Relaxed crystal structures

KLi3SiO4 (I41/a), relaxed in r2SCAN:
{"group": "I4_1/a", "origin": 2, "cell": {"a": 11.09, "c": 12.745}, "sites": [["K", "16f", 0.2444, 0.0078, 0.4333], ["Li", "16f", -0.0118, 0.3944, 0.3211], ["Li", "16f", 0.0285, 0.0951, 0.0562], ["Li", "16f", 0.0209, 0.1006, 0.5632], ["Si", "16f", 0.0293, 0.0741, 0.8092], ["O", "16f", 0.0472, 0.4049, 0.9181], ["O", "16f", 0.0513, 0.4135, 0.7018], ["O", "16f", 0.0684, 0.4295, 0.1865], ["O", "16f", 0.0881, 0.398, 0.4445]]}

Rb2Li2SiO4 (P-1), relaxed in r2SCAN:
{"group": "P-1", "cell": {"a": 7.558, "b": 5.272, "c": 7.623, "alpha": 87.08, "beta": 98.69, "gamma": 106.39}, "sites": [["Rb", "2i", 0.3546, 0.689, 0.4543], ["Rb", "2i", 0.8483, 0.8776, 0.2713], ["Li", "2i", 0.5445, 0.2708, 0.9837], ["Li", "2i", -0.1126, 0.3079, 0.9669], ["Si", "2i", 0.2936, 0.2273, 0.1815], ["O", "2i", 0.3173, -0.0176, 0.0676], ["O", "2i", 0.1299, 0.349, 0.072], ["O", "2i", 0.4953, 0.456, 0.1934], ["O", "2i", 0.242, 0.1324, 0.379]]}

Rb2Li2SiO4 (P-1), relaxed in r2SCAN:
{"group": "P-1", "cell": {"a": 5.667, "b": 5.346, "c": 10.041, "alpha": 96.71, "beta": 77.06, "gamma": 113.99}, "sites": [["Rb", "2i", 0.1174, 0.0556, 0.2618], ["Rb", "2i", 0.4255, 0.6955, 0.3723], ["Li", "2i", 0.0931, 0.2705, 0.9723], ["Li", "2i", 0.4406, 0.6914, 0.0656], ["Si", "2i", 0.7573, 0.3157, 0.1826], ["O", "2i", 0.7556, 0.029, 0.0994], ["O", "2i", 0.5789, 0.4345, 0.1214], ["O", "2i", 0.0636, 0.5417, 0.151], ["O", "2i", 0.6459, 0.2647, 0.3464]]}

Cs2Li2SiO4 (P-1), relaxed in r2SCAN:
{"group": "P-1", "cell": {"a": 7.64, "b": 5.346, "c": 8.067, "alpha": 88.64, "beta": 98.2, "gamma": 104.74}, "sites": [["Cs", "2i", 0.338, 0.6873, 0.4565], ["Cs", "2i", 0.8466, 0.8796, 0.2703], ["Li", "2i", 0.5447, 0.2724, 0.9826], ["Li", "2i", 0.887, 0.3087, 0.9705], ["Si", "2i", 0.2914, 0.2296, 0.1707], ["O", "2i", 0.3137, 0.9807, 0.0636], ["O", "2i", 0.1288, 0.3505, 0.0684], ["O", "2i", 0.4877, 0.4503, 0.1802], ["O", "2i", 0.2423, 0.1464, 0.3578]]}

KLi3SiO4 (P1), relaxed in r2SCAN:
{"group": "P1", "cell": {"a": 5.798, "b": 7.295, "c": 12.297, "alpha": 99.76, "beta": 102.83, "gamma": 99.3}, "sites": [["K", "1a", 0.1, 0.9, 0.1], ["K", "1a", 0.2767, 0.7314, 0.2953], ["K", "1a", 0.4347, 0.5163, 0.4883], ["K", "1a", 0.6239, 0.3278, 0.6892], ["K", "1a", 0.9337, 0.0915, 0.8988], ["Li", "1a", 0.3543, 0.9017, 0.8811], ["Li", "1a", 0.5505, 0.7092, 0.0956], ["Li", "1a", 0.1056, 0.1456, 0.6935], ["Li", "1a", 0.3209, 0.3492, 0.112], ["Li", "1a", 0.4665, 0.1545, 0.3087], ["Li", "1a", 0.6721, 0.9574, 0.504], ["Li", "1a", 0.868, 0.7353, 0.7117], ["Li", "1a", 0.8431, 0.9188, 0.2966], ["Li", "1a", 0.0132, 0.7458, 0.5182], ["Li", "1a", 0.2017, 0.5283, 0.7086], ["Li", "1a", 0.4567, 0.2792, 0.8939], ["Li", "1a", 0.678, 0.6781, 0.8786], ["Li", "1a", 0.8777, 0.4466, 0.0774], ["Li", "1a", 0.046, 0.2464, 0.2689], ["Li", "1a", 0.2637, 0.0855, 0.4701], ["Si", "1a", 0.7299, 0.5499, 0.3071], ["Si", "1a", 0.9115, 0.3555, 0.5023], ["Si", "1a", 0.0643, 0.5256, 0.91], ["Si", "1a", 0.6322, 0.0614, 0.0824], ["Si", "1a", 0.5012, 0.8948, 0.6759], ["O", "1a", 0.7455, 0.7471, 0.3987], ["O", "1a", 0.9154, 0.5493, 0.5936], ["O", "1a", 0.1621, 0.3787, 0.8223], ["O", "1a", 0.4107, 0.1501, 0.0172], ["O", "1a", 0.5798, 0.983, 0.1935], ["O", "1a", 0.7814, 0.444, 0.9123], ["O", "1a", 0.8922, 0.2088, 0.1118], ["O", "1a", 0.34, 0.8673, 0.5441], ["O", "1a", 0.5085, 0.695, 0.721], ["O", "1a", 0.1525, 0.0497, 0.3182], ["O", "1a", 0.6341, 0.8675, 0.99], ["O", "1a", 0.4027, 0.0418, 0.762], ["O", "1a", 0.8052, 0.6114, 0.1973], ["O", "1a", 0.1433, 0.2755, 0.5612], ["O", "1a", 0.9373, 0.4397, 0.3812], ["O", "1a", 0.784, 0.9724, 0.671], ["O", "1a", 0.4668, 0.4111, 0.2735], ["O", "1a", 0.6599, 0.2032, 0.4709], ["O", "1a", 0.0535, 0.7222, 0.8616], ["O", "1a", 0.2233, 0.5541, 0.042]]}

NaLi3SiO4 (P1), relaxed in r2SCAN:
{"group": "P1", "cell": {"a": 5.61, "b": 7.128, "c": 12.029, "alpha": 99.83, "beta": 103.15, "gamma": 99.35}, "sites": [["Na", "1a", 0.1, 0.91, 0.115], ["Na", "1a", 0.2289, 0.7087, 0.3001], ["Na", "1a", 0.4183, 0.5137, 0.512], ["Na", "1a", 0.6142, 0.3074, 0.7062], ["Na", "1a", 0.9055, 0.0914, 0.9113], ["Li", "1a", 0.3313, 0.9011, 0.8956], ["Li", "1a", 0.5252, 0.7033, 0.1094], ["Li", "1a", 0.0874, 0.1396, 0.7087], ["Li", "1a", 0.2596, 0.3308, 0.1252], ["Li", "1a", 0.4511, 0.1309, 0.3223], ["Li", "1a", 0.6335, 0.9396, 0.5153], ["Li", "1a", 0.8484, 0.7302, 0.7304], ["Li", "1a", 0.8172, 0.8903, 0.3034], ["Li", "1a", -0.0193, 0.7357, 0.5332], ["Li", "1a", 0.1844, 0.5115, 0.7216], ["Li", "1a", 0.4301, 0.2689, 0.9039], ["Li", "1a", 0.6553, 0.6677, 0.8882], ["Li", "1a", 0.846, 0.4434, 0.0896], ["Li", "1a", 0.0553, 0.2365, 0.2854], ["Li", "1a", 0.2516, 0.0725, 0.4786], ["Si", "1a", 0.682, 0.5351, 0.3235], ["Si", "1a", 0.8831, 0.3454, 0.5196], ["Si", "1a", 0.0377, 0.5223, 0.9263], ["Si", "1a", 0.6236, 0.0561, 0.0939], ["Si", "1a", 0.4789, 0.8843, 0.6889], ["O", "1a", 0.6974, 0.7367, 0.4148], ["O", "1a", 0.8771, 0.5383, 0.6131], ["O", "1a", 0.1417, 0.3702, 0.8405], ["O", "1a", 0.3874, 0.1436, 0.0298], ["O", "1a", 0.5631, 0.9774, 0.2057], ["O", "1a", 0.7445, 0.4256, 0.917], ["O", "1a", 0.8961, 0.202, 0.1199], ["O", "1a", 0.3148, 0.843, 0.5528], ["O", "1a", 0.4857, 0.6798, 0.733], ["O", "1a", 0.1345, 0.0076, 0.3198], ["O", "1a", 0.6314, 0.861, 1.0006], ["O", "1a", 0.3788, 0.0394, 0.773], ["O", "1a", 0.764, 0.5938, 0.2121], ["O", "1a", 0.1365, 0.2743, 0.5741], ["O", "1a", 0.9011, 0.4244, 0.3952], ["O", "1a", 0.7714, 0.9725, 0.6909], ["O", "1a", 0.4056, 0.4001, 0.2956], ["O", "1a", 0.6235, 0.1914, 0.4928], ["O", "1a", 0.0312, 0.7258, 0.8808], ["O", "1a", 0.1862, 0.5616, 0.0647]]}

K5Li15Si5O19(O2) (P1), relaxed in r2SCAN:
{"group": "P1", "cell": {"a": 5.793, "b": 7.376, "c": 12.483, "alpha": 98.47, "beta": 103.63, "gamma": 100.47}, "sites": [["K", "1a", 0.1, 0.9, 0.095], ["K", "1a", 0.2533, 0.7056, 0.2887], ["K", "1a", 0.4142, 0.5253, 0.4983], ["K", "1a", 0.615, 0.3433, 0.7039], ["K", "1a", 0.9272, 0.0993, 0.9061], ["Li", "1a", 0.3506, 0.9001, 0.8842], ["Li", "1a", 0.5477, 0.7157, 0.104], ["Li", "1a", 0.091, 0.1573, 0.7046], ["Li", "1a", 0.3423, 0.3607, 0.1171], ["Li", "1a", 0.5066, 0.1551, 0.3182], ["Li", "1a", 0.6616, 0.9662, 0.5131], ["Li", "1a", 0.8587, 0.7489, 0.7221], ["Li", "1a", 0.832, 0.9243, 0.3041], ["Li", "1a", -0.0058, 0.7438, 0.52], ["Li", "1a", 0.1884, 0.534, 0.7187], ["Li", "1a", 0.4496, 0.2834, 0.9013], ["Li", "1a", 0.6692, 0.6838, 0.8877], ["Li", "1a", 0.8605, 0.4411, 0.0849], ["Li", "1a", 0.1055, 0.2536, 0.2642], ["Li", "1a", 0.2792, 0.1045, 0.4953], ["Si", "1a", 0.7107, 0.5523, 0.3185], ["Si", "1a", 0.8958, 0.3733, 0.5207], ["Si", "1a", 0.0577, 0.5323, 0.9211], ["Si", "1a", 0.6347, 0.0632, 0.0886], ["Si", "1a", 0.4877, 0.9055, 0.686], ["O", "1a", 0.7165, 0.7514, 0.3998], ["O", "1a", 0.8918, 0.5635, 0.6075], ["O", "1a", 0.1545, 0.3895, 0.8366], ["O", "1a", 0.4187, 0.1591, 0.0258], ["O", "1a", 0.5752, 0.9797, 0.1959], ["O", "1a", 0.7727, 0.4498, 0.9233], ["O", "1a", 0.9005, 0.2073, 0.1183], ["O", "1a", 0.3238, 0.8764, 0.5554], ["O", "1a", 0.4951, 0.71, 0.7347], ["O", "1a", 0.1744, 0.021, 0.305], ["O", "1a", 0.6293, 0.8731, 0.9972], ["O", "1a", 0.3915, 0.0503, 0.7696], ["O", "1a", 0.7798, 0.5982, 0.2052], ["O", "1a", 0.1317, 0.3053, 0.5874], ["O", "1a", 0.9213, 0.4666, 0.4039], ["O", "1a", 0.7719, 0.9846, 0.6816], ["O", "1a", 0.4484, 0.4035, 0.2838], ["O", "1a", 0.6423, 0.2167, 0.4868], ["O", "1a", 0.0453, 0.7277, 0.8723], ["O", "1a", 0.2194, 0.5606, 0.052], ["O", "1a", 0.0623, 0.1386, 0.3773]]}

NaLi3SiO4 (P1), relaxed in r2SCAN:
{"group": "P1", "cell": {"a": 7.123, "b": 8.246, "c": 8.259, "alpha": 81.4, "beta": 105.15, "gamma": 104.08}, "sites": [["Na", "1a", 0.2, 0.1, 0.1], ["Na", "1a", 0.6137, 0.2963, 0.3204], ["Na", "1a", 0.0021, 0.4924, 0.5079], ["Na", "1a", 0.392, 0.7288, 0.6835], ["Na", "1a", 0.7716, 0.9081, 0.8804], ["Li", "1a", 0.1615, 0.7935, 0.9487], ["Li", "1a", 0.9857, 0.1591, 0.3626], ["Li", "1a", 0.3898, 0.3553, 0.5711], ["Li", "1a", 0.461, 0.3605, 0.9342], ["Li", "1a", 0.8787, 0.5684, 0.1015], ["Li", "1a", 0.272, 0.7696, 0.3041], ["Li", "1a", 0.6645, 0.9679, 0.5344], ["Li", "1a", 0.8199, 0.2568, 0.0238], ["Li", "1a", 0.6012, 0.6229, 0.4375], ["Li", "1a", 0.005, 0.8395, 0.6394], ["Li", "1a", 0.4092, 0.0333, 0.8345], ["Li", "1a", 0.3318, 0.0258, 0.4736], ["Li", "1a", 0.7065, 0.2125, 0.6853], ["Li", "1a", 0.1256, 0.4319, 0.8937], ["Li", "1a", 0.5329, 0.6237, 0.0782], ["Si", "1a", 0.5696, 0.9784, 0.1514], ["Si", "1a", 0.7698, 0.5839, 0.7422], ["Si", "1a", 0.0567, 0.1762, 0.7351], ["Si", "1a", 0.2251, 0.406, 0.2567], ["Si", "1a", 0.9235, 0.8069, 0.2716], ["O", "1a", 0.5581, 0.1615, 0.048], ["O", "1a", 0.7202, 0.7556, 0.6282], ["O", "1a", 0.1284, 1, 0.7988], ["O", "1a", 0.9821, 0.378, 0.2016], ["O", "1a", 0.3173, 0.5544, 0.3841], ["O", "1a", 0.9438, 0.2067, 0.8749], ["O", "1a", 0.3287, 0.4315, 0.0973], ["O", "1a", 0.756, 0.6346, 0.276], ["O", "1a", 0.0944, 0.8305, 0.4444], ["O", "1a", 0.5202, 0.0169, 0.6708], ["O", "1a", 0.2689, 0.2302, 0.3664], ["O", "1a", 0.6756, 0.4348, 0.6152], ["O", "1a", 0.0146, 0.6183, 0.7981], ["O", "1a", 0.4611, 0.8353, 0.0227], ["O", "1a", 0.815, 0.9739, 0.2201], ["O", "1a", 0.0331, 0.804, 0.1224], ["O", "1a", 0.4792, 0.9616, 0.3138], ["O", "1a", 0.6691, 0.5525, 0.9048], ["O", "1a", 0.8965, 0.1712, 0.5519], ["O", "1a", 0.2419, 0.3392, 0.7354]]}

NaLi3SiO4 (P1), relaxed in LDA:
{"group": "P1", "cell": {"a": 7.013, "b": 8.124, "c": 8.129, "alpha": 81.48, "beta": 105.08, "gamma": 104.07}, "sites": [["Na", "1a", 0.2, 0.1, 0.1], ["Na", "1a", 0.6179, 0.2991, 0.3214], ["Na", "1a", 0.0051, 0.4923, 0.5082], ["Na", "1a", 0.3905, 0.7287, 0.6787], ["Na", "1a", 0.7727, 0.9081, 0.8797], ["Li", "1a", 0.1656, 0.7927, 0.9487], ["Li", "1a", 0.9861, 0.1605, 0.3609], ["Li", "1a", 0.3921, 0.3549, 0.5706], ["Li", "1a", 0.4612, 0.3607, 0.9348], ["Li", "1a", 0.8803, 0.5688, 0.1025], ["Li", "1a", 0.2736, 0.7696, 0.3052], ["Li", "1a", 0.6669, 0.9688, 0.5338], ["Li", "1a", 0.8181, 0.2612, 0.0218], ["Li", "1a", 0.6026, 0.6231, 0.437], ["Li", "1a", 0.0086, 0.8388, 0.6408], ["Li", "1a", 0.4113, 0.0329, 0.8356], ["Li", "1a", 0.3342, 0.0252, 0.4737], ["Li", "1a", 0.7078, 0.2123, 0.6847], ["Li", "1a", 0.1289, 0.4328, 0.8925], ["Li", "1a", 0.5361, 0.6233, 0.0751], ["Si", "1a", 0.5708, 0.979, 0.1518], ["Si", "1a", 0.7725, 0.5835, 0.7416], ["Si", "1a", 0.0583, 0.1767, 0.7346], ["Si", "1a", 0.2264, 0.4067, 0.2569], ["Si", "1a", 0.9263, 0.8065, 0.2728], ["O", "1a", 0.5571, 0.1638, 0.0469], ["O", "1a", 0.7224, 0.7573, 0.6268], ["O", "1a", 0.1306, -0.0015, 0.8004], ["O", "1a", 0.9802, 0.3779, 0.2031], ["O", "1a", 0.3195, 0.5555, 0.3876], ["O", "1a", 0.9442, 0.2086, 0.8761], ["O", "1a", 0.331, 0.4325, 0.0954], ["O", "1a", 0.7556, 0.6327, 0.2752], ["O", "1a", 0.1002, 0.8282, 0.4474], ["O", "1a", 0.5225, 0.0163, 0.6716], ["O", "1a", 0.2702, 0.2285, 0.367], ["O", "1a", 0.6771, 0.4337, 0.6115], ["O", "1a", 0.0203, 0.6194, 0.7968], ["O", "1a", 0.4633, 0.8342, 0.0209], ["O", "1a", 0.8193, 0.9765, 0.2217], ["O", "1a", 0.0369, 0.8033, 0.1213], ["O", "1a", 0.479, 0.9618, 0.3161], ["O", "1a", 0.6711, 0.5507, 0.9067], ["O", "1a", 0.8953, 0.1714, 0.5497], ["O", "1a", 0.2452, 0.342, 0.7347]]}

Na6Li14Si5O20 (P1), relaxed in r2SCAN:
{"group": "P1", "cell": {"a": 7.075, "b": 8.357, "c": 8.321, "alpha": 83.98, "beta": 102.93, "gamma": 103.6}, "sites": [["Na", "1a", 0.2, 0.1, 0.1], ["Na", "1a", 0.6293, 0.3123, 0.3159], ["Na", "1a", 0.0339, 0.4754, 0.5196], ["Na", "1a", 0.3965, 0.7578, 0.7056], ["Na", "1a", 0.7884, 0.9106, 0.8875], ["Na", "1a", 0.6809, 0.9511, 0.5077], ["Li", "1a", 0.159, 0.7874, 0.9452], ["Li", "1a", 0.9957, 0.1585, 0.3611], ["Li", "1a", 0.4234, 0.2792, 0.5933], ["Li", "1a", 0.4757, 0.3555, 0.945], ["Li", "1a", 0.8778, 0.5578, 0.1169], ["Li", "1a", 0.2522, 0.764, 0.302], ["Li", "1a", 0.8167, 0.282, 0.0125], ["Li", "1a", 0.5956, 0.5996, 0.4595], ["Li", "1a", 0.008, 0.8242, 0.6444], ["Li", "1a", 0.4125, 0.0531, 0.8313], ["Li", "1a", 0.3241, 0.0257, 0.4512], ["Li", "1a", 0.7341, 0.2118, 0.6807], ["Li", "1a", 0.1412, 0.4271, 0.8894], ["Li", "1a", 0.5051, 0.6316, 0.1145], ["Si", "1a", 0.5619, 0.9767, 0.1371], ["Si", "1a", 0.7918, 0.5589, 0.7451], ["Si", "1a", 0.0748, 0.1643, 0.744], ["Si", "1a", 0.226, 0.4054, 0.2601], ["Si", "1a", 0.9091, 0.806, 0.2684], ["O", "1a", 0.5602, 0.1574, 0.0472], ["O", "1a", 0.7152, 0.7275, 0.6673], ["O", "1a", 0.1258, -0.0158, 0.8065], ["O", "1a", 0.9818, 0.3714, 0.2209], ["O", "1a", 0.3178, 0.5633, 0.3743], ["O", "1a", 0.9524, 0.2054, 0.876], ["O", "1a", 0.322, 0.4317, 0.0943], ["O", "1a", 0.7398, 0.6391, 0.278], ["O", "1a", 0.0777, 0.8417, 0.4347], ["O", "1a", 0.5051, 0.0516, 0.6492], ["O", "1a", 0.2792, 0.2361, 0.3592], ["O", "1a", 0.7, 0.4259, 0.6003], ["O", "1a", 0.0391, 0.6122, 0.7743], ["O", "1a", 0.4743, 0.8364, 0.0012], ["O", "1a", 0.8021, 0.9702, 0.2233], ["O", "1a", 0.0181, 0.7924, 0.1189], ["O", "1a", 0.4441, 0.9519, 0.2846], ["O", "1a", 0.7226, 0.4889, 0.9169], ["O", "1a", 0.9314, 0.1673, 0.5619], ["O", "1a", 0.274, 0.3108, 0.753]]}

Na9Li19Si7O28 (P1), relaxed in r2SCAN:
{"group": "P1", "cell": {"a": 9.4, "b": 8.409, "c": 8.43, "alpha": 81.48, "beta": 91.89, "gamma": 93.77}, "sites": [["Na", "1a", 0.143, 0.071, 0.071], ["Na", "1a", 0.4297, 0.2062, 0.2109], ["Na", "1a", 0.7479, 0.3771, 0.3981], ["Na", "1a", -0.0014, 0.5363, 0.5541], ["Na", "1a", 0.2883, 0.6442, 0.6575], ["Na", "1a", 0.5577, 0.7869, 0.7928], ["Na", "1a", 0.8599, 0.9242, 0.9353], ["Na", "1a", 0.7164, 0.7263, 0.483], ["Na", "1a", 0.7828, 0.2793, 0.7639], ["Li", "1a", 0.3981, 0.9006, 0.0678], ["Li", "1a", 0.6992, 0.0106, 0.224], ["Li", "1a", 0.977, 0.1532, 0.3746], ["Li", "1a", 0.2639, 0.297, 0.5068], ["Li", "1a", 0.5697, 0.4724, 0.6381], ["Li", "1a", 0.8282, 0.6336, 0.7774], ["Li", "1a", 0.0441, 0.1591, 0.739], ["Li", "1a", 0.6285, 0.4294, 0.9621], ["Li", "1a", 0.9081, 0.5774, 0.1226], ["Li", "1a", 0.1955, 0.7219, 0.2683], ["Li", "1a", 0.4737, 0.8736, 0.4213], ["Li", "1a", 0.1534, 0.3647, 0.2213], ["Li", "1a", 0.0093, 0.853, 0.6431], ["Li", "1a", 0.297, 0.9893, 0.7767], ["Li", "1a", 0.5841, 0.0876, 0.9345], ["Li", "1a", 0.9536, 0.8334, 0.2621], ["Li", "1a", 0.5033, 0.1246, 0.5604], ["Li", "1a", 0.088, 0.4126, 0.8878], ["Li", "1a", 0.3679, 0.5542, 0.0166], ["Si", "1a", 0.13, 0.7653, 0.9159], ["Si", "1a", 0.3319, 0.3073, 0.8708], ["Si", "1a", 0.7508, 0.0222, 0.5976], ["Si", "1a", 0.8749, 0.2228, 0.0936], ["Si", "1a", 0.4331, 0.5208, 0.3706], ["Si", "1a", 0.23, 0.9701, 0.4162], ["Si", "1a", 0.6588, 0.6938, 0.1281], ["O", "1a", 0.0978, 0.9458, 0.8229], ["O", "1a", 0.3853, 0.1252, 0.9238], ["O", "1a", 0.8123, 0.8512, 0.6738], ["O", "1a", 0.7016, 0.2318, 0.0585], ["O", "1a", 0.9394, 0.3568, 0.2033], ["O", "1a", 0.2615, 0.5132, 0.3413], ["O", "1a", 0.4828, 0.6505, 0.4878], ["O", "1a", 0.2536, 0.3549, 0.0286], ["O", "1a", 0.6417, 0.0673, 0.7301], ["O", "1a", 0.9603, 0.2315, 0.9278], ["O", "1a", 0.7883, 0.6799, 0.2581], ["O", "1a", 0.1, 0.8281, 0.4449], ["O", "1a", 0.3449, 0.9601, 0.5674], ["O", "1a", 0.5164, 0.5681, 0.1923], ["O", "1a", 0.8997, 0.0439, 0.1945], ["O", "1a", 0.479, 0.3414, 0.4483], ["O", "1a", 0.1772, 0.1523, 0.3718], ["O", "1a", 0.6021, 0.8736, 0.0811], ["O", "1a", 0.0574, 0.6351, 0.8054], ["O", "1a", 0.3051, 0.7586, 0.9237], ["O", "1a", 0.7664, 0.504, 0.6282], ["O", "1a", 0.319, 0.9298, 0.2627], ["O", "1a", 0.718, 0.6312, 0.9713], ["O", "1a", 0.0602, 0.7448, 0.0929], ["O", "1a", 0.6477, 0.0068, 0.4377], ["O", "1a", 0.8831, 0.1575, 0.5658], ["O", "1a", 0.214, 0.3195, 0.7215], ["O", "1a", 0.4617, 0.4462, 0.8343]]}

Na9Li19Si7O28 (P1), relaxed in r2SCAN:
{"group": "P1", "cell": {"a": 9.456, "b": 8.318, "c": 8.361, "alpha": 82.13, "beta": 92.48, "gamma": 94.72}, "sites": [["Na", "1a", 0.143, 0.071, 0.071], ["Na", "1a", 0.4555, 0.1993, 0.1959], ["Na", "1a", 0.7254, 0.3436, 0.3734], ["Na", "1a", 0.9864, 0.5325, 0.5266], ["Na", "1a", 0.2786, 0.6437, 0.6337], ["Na", "1a", 0.5482, 0.7597, 0.7777], ["Na", "1a", 0.844, 0.9209, 0.9212], ["Na", "1a", 0.6498, 0.4058, 0.8979], ["Na", "1a", -0.0031, 0.8778, 0.6081], ["Li", "1a", 0.3983, 0.8934, 0.0557], ["Li", "1a", 0.7004, -0.0037, 0.2229], ["Li", "1a", 0.9771, 0.151, 0.3611], ["Li", "1a", 0.2585, 0.2924, 0.4931], ["Li", "1a", 0.5549, 0.4522, 0.6192], ["Li", "1a", 0.8295, 0.626, 0.7666], ["Li", "1a", 0.0358, 0.1552, 0.74], ["Li", "1a", 0.7093, 0.6659, 0.4939], ["Li", "1a", 0.8998, 0.5671, 0.1201], ["Li", "1a", 0.197, 0.7143, 0.2504], ["Li", "1a", 0.4817, 0.8709, 0.4069], ["Li", "1a", 0.152, 0.3635, 0.2079], ["Li", "1a", 0.3611, 0.5519, 0.0007], ["Li", "1a", 0.2897, 0.985, 0.771], ["Li", "1a", 0.5854, 0.0791, 0.9304], ["Li", "1a", 0.9533, 0.8224, 0.2491], ["Li", "1a", 0.4966, 0.1233, 0.5597], ["Li", "1a", 0.8021, 0.267, 0.7116], ["Li", "1a", 0.0721, 0.4123, 0.873], ["Si", "1a", 0.1204, 0.7603, 0.9099], ["Si", "1a", 0.3196, 0.3106, 0.8512], ["Si", "1a", 0.736, 0.0127, 0.5832], ["Si", "1a", 0.8636, 0.2146, 0.0861], ["Si", "1a", 0.434, 0.5158, 0.3563], ["Si", "1a", 0.2353, 0.9618, 0.4], ["Si", "1a", 0.658, 0.6863, 0.1275], ["O", "1a", 0.0898, 0.9483, 0.8358], ["O", "1a", 0.3899, 0.1361, 0.8999], ["O", "1a", 0.7674, 0.8241, 0.6394], ["O", "1a", 0.6903, 0.2092, 0.0872], ["O", "1a", 0.9374, 0.3473, 0.1991], ["O", "1a", 0.2634, 0.5111, 0.3312], ["O", "1a", 0.498, 0.6478, 0.4709], ["O", "1a", 0.2405, 0.3506, 0.0118], ["O", "1a", 0.652, 0.0773, 0.7263], ["O", "1a", 0.9226, 0.2437, 0.9033], ["O", "1a", 0.7754, 0.6733, 0.2757], ["O", "1a", 0.1107, 0.8106, 0.4154], ["O", "1a", 0.3415, 0.9501, 0.5607], ["O", "1a", 0.5145, 0.5541, 0.1768], ["O", "1a", 0.9038, 0.0345, 0.1748], ["O", "1a", 0.472, 0.3351, 0.4403], ["O", "1a", 0.1733, 0.1405, 0.3617], ["O", "1a", 0.5981, 0.8642, 0.0754], ["O", "1a", 0.0471, 0.6358, 0.7881], ["O", "1a", 0.2947, 0.7572, 0.9158], ["O", "1a", 0.7549, 0.4714, 0.6304], ["O", "1a", 0.3285, 0.9314, 0.2474], ["O", "1a", 0.7335, 0.6361, 0.9731], ["O", "1a", 0.0536, 0.7237, 0.0882], ["O", "1a", 0.6336, 0.0343, 0.4214], ["O", "1a", 0.8858, 0.1283, 0.5622], ["O", "1a", 0.197, 0.3101, 0.7054], ["O", "1a", 0.4367, 0.4644, 0.805]]}

Na10Li18Si7O28 (P1), relaxed in r2SCAN:
{"group": "P1", "cell": {"a": 9.498, "b": 8.382, "c": 8.418, "alpha": 82.21, "beta": 91.82, "gamma": 93.77}, "sites": [["Na", "1a", 0.143, 0.071, 0.071], ["Na", "1a", 0.4372, 0.2082, 0.1939], ["Na", "1a", 0.705, 0.3315, 0.3703], ["Na", "1a", 0.9595, 0.4391, 0.4841], ["Na", "1a", 0.2716, 0.6344, 0.6294], ["Na", "1a", 0.5449, 0.7717, 0.7892], ["Na", "1a", 0.8541, 0.9096, 0.9288], ["Na", "1a", 0.7154, 0.6927, 0.494], ["Na", "1a", 0.8536, 0.5902, 0.783], ["Na", "1a", 0.6438, 0.4009, 0.9032], ["Li", "1a", 0.4022, 0.9008, 0.0693], ["Li", "1a", 0.7044, 0.0011, 0.2297], ["Li", "1a", 0.9808, 0.1364, 0.3653], ["Li", "1a", 0.2669, 0.2903, 0.5018], ["Li", "1a", 0.5493, 0.453, 0.6193], ["Li", "1a", 0.8008, 0.2616, 0.7217], ["Li", "1a", 0.0483, 0.143, 0.7198], ["Li", "1a", 0.9029, 0.5757, 0.1289], ["Li", "1a", 0.1941, 0.7259, 0.2627], ["Li", "1a", 0.4779, 0.8757, 0.4153], ["Li", "1a", 0.1531, 0.3639, 0.2149], ["Li", "1a", 0.0196, 0.8342, 0.6372], ["Li", "1a", 0.2976, 0.9916, 0.7754], ["Li", "1a", 0.5934, 0.0774, 0.9425], ["Li", "1a", 0.9538, 0.8335, 0.2564], ["Li", "1a", 0.5107, 0.122, 0.5694], ["Li", "1a", 0.0836, 0.4103, 0.8723], ["Li", "1a", 0.3637, 0.5543, 0.003], ["Si", "1a", 0.1365, 0.7651, 0.9154], ["Si", "1a", 0.3236, 0.3084, 0.8574], ["Si", "1a", 0.7612, 0.0132, 0.5978], ["Si", "1a", 0.8616, 0.2296, 0.0968], ["Si", "1a", 0.427, 0.5212, 0.3611], ["Si", "1a", 0.2345, 0.9776, 0.4094], ["Si", "1a", 0.6543, 0.6928, 0.1284], ["O", "1a", 0.0977, 0.9452, 0.827], ["O", "1a", 0.3986, 0.1375, 0.9072], ["O", "1a", 0.823, 0.8406, 0.659], ["O", "1a", 0.6885, 0.217, 0.1077], ["O", "1a", 0.9339, 0.3532, 0.2177], ["O", "1a", 0.2572, 0.5173, 0.3345], ["O", "1a", 0.4807, 0.6502, 0.4795], ["O", "1a", 0.2442, 0.3479, 0.0184], ["O", "1a", 0.6674, 0.066, 0.7411], ["O", "1a", 0.9123, 0.2828, 0.9131], ["O", "1a", 0.7842, 0.6839, 0.2579], ["O", "1a", 0.104, 0.8387, 0.433], ["O", "1a", 0.346, 0.9694, 0.5628], ["O", "1a", 0.5129, 0.5647, 0.1868], ["O", "1a", 0.9089, 0.0474, 0.1684], ["O", "1a", 0.4665, 0.339, 0.4394], ["O", "1a", 0.1772, 0.1574, 0.3629], ["O", "1a", 0.598, 0.873, 0.0882], ["O", "1a", 0.082, 0.6357, 0.7954], ["O", "1a", 0.3093, 0.7688, 0.9305], ["O", "1a", 0.7417, 0.4458, 0.617], ["O", "1a", 0.3235, 0.9365, 0.257], ["O", "1a", 0.7147, 0.6376, 0.9697], ["O", "1a", 0.0584, 0.735, 0.0882], ["O", "1a", 0.6514, 0.0084, 0.4438], ["O", "1a", 0.8927, 0.1503, 0.5626], ["O", "1a", 0.2018, 0.3, 0.7149], ["O", "1a", 0.4343, 0.463, 0.8082]]}
